Relaxed point defects in TaMgLi3O5 (P-1)

Each is one defect in a periodic cell, named by the atoms that it adds and removes. Nearby atoms may have rearranged, and its site needn't be the most stable one. Unless it was free, the lattice is the bulk crystal's, which may come from another functional.

One Ta vacancy (Li30Mg10O50Ta9, net moment 1 μB), relaxed in r2SCAN:
99
Lattice="-6.9087 -6.0597 -4.8237 -7.6535 7.3825 0.0693 -10.2417 -3.1274 -14.5223" pbc="T T T"
Li -22.714 -2.752 -18.265
O -17.377 -6.393 -17.876
Li -21.718 -0.196 -17.09
Li -20.124 -2.457 -16.903
O -16.693 -3.686 -16.586
Li -18.489 -4.604 -16.365
O -15.08 -5.908 -16.229
Mg -19.18 0.256 -15.916
Li -17.433 -2.037 -15.616
O -20.856 -1.022 -15.555
O -15.692 -0.949 -15.622
O -14.265 -3.328 -15.171
Ta -15.866 -4.561 -14.983
Ta -18.259 3.051 -14.889
O -12.27 -5.67 -14.789
Li -14.015 -6.798 -14.538
Li -16.604 0.637 -14.538
O -13.321 -0.689 -14.279
O -18.484 -0.748 -14.209
Ta -14.92 -1.778 -14.001
O -11.548 -3.137 -13.837
O -16.548 -3.041 -13.846
Li -13.188 -4.259 -13.516
O -15.089 -5.429 -13.42
O -17.526 2.034 -13.336
Mg -19.178 0.879 -13.046
Mg -14.023 0.904 -13.021
O -15.699 -0.416 -12.83
Li -12.262 -1.734 -12.702
O -14.151 -2.636 -12.403
Li -17.54 -1.603 -12.359
O -8.84 -2.614 -12.32
Li -10.644 -3.824 -12.186
Li -15.858 -3.908 -12.068
O -12.421 -5.217 -11.774
Li -16.632 1.233 -11.768
O -14.878 2.281 -11.723
O -18.472 -0.026 -11.269
O -13.295 0.111 -11.287
Mg -9.808 -1.208 -11.239
Mg -14.933 -1.257 -11.113
Li -13.242 -3.555 -10.838
O -11.456 -2.385 -10.836
Li -15.701 3.788 -10.595
O -9.991 -4.776 -10.335
Ta -11.593 -6.002 -10.194
O -12.482 2.673 -10.247
Ta -14.146 1.424 -10.096
O -10.546 0.353 -9.963
O -15.689 0.292 -9.836
Li -12.365 -0.849 -9.721
O -9.109 -2.116 -9.504
O -14.27 -2.159 -9.402
Ta -10.714 -3.218 -9.213
Ta -13.132 4.212 -9.148
O -12.295 -4.485 -9.04
O -14.808 2.98 -8.97
O -13.304 0.593 -8.532
Li -11.584 1.706 -8.53
Li -9.061 -5.66 -8.436
Mg -9.822 -0.548 -8.238
O -6.361 -1.815 -8.065
Mg -14.938 -0.593 -8.095
O -11.477 -1.867 -8.03
Li -8.176 -2.865 -7.939
O -9.859 -4.024 -7.606
O -12.446 3.384 -7.449
Li -14.03 1.997 -7.118
Li -7.276 -0.167 -6.915
O -15.778 0.823 -6.863
O -10.637 0.81 -6.948
Li -12.489 -0.342 -6.779
O -9.032 -1.362 -6.496
Mg -5.642 -2.56 -6.374
Mg -10.696 -2.712 -6.292
Li -11.698 2.133 -5.956
O -9.72 3.664 -5.918
O -7.12 -3.751 -5.665
O -13.296 1.026 -5.543
O -8.254 1.254 -5.467
Ta -9.867 -0.004 -5.322
O -6.259 -1.11 -5.07
O -11.399 -1.17 -5.047
Li -8.143 -2.22 -4.82
Li -10.413 5.317 -4.818
O -6.356 -3.89 -4.446
Ta -8.953 2.805 -4.326
O -10.59 1.536 -4.206
O -3.92 -0.821 -3.753
O -9.063 -0.819 -3.696
Li -7.348 0.386 -3.693
Mg -5.618 -1.84 -3.321
O -9.788 4.139 -3.156
O -8.182 1.953 -2.709
Li -6.418 3.117 -2.75
Li -4.674 0.728 -2.393
Li -2.948 -1.645 -1.937
O -7.31 4.597 -1.619
Li -1.964 1.06 -0.906
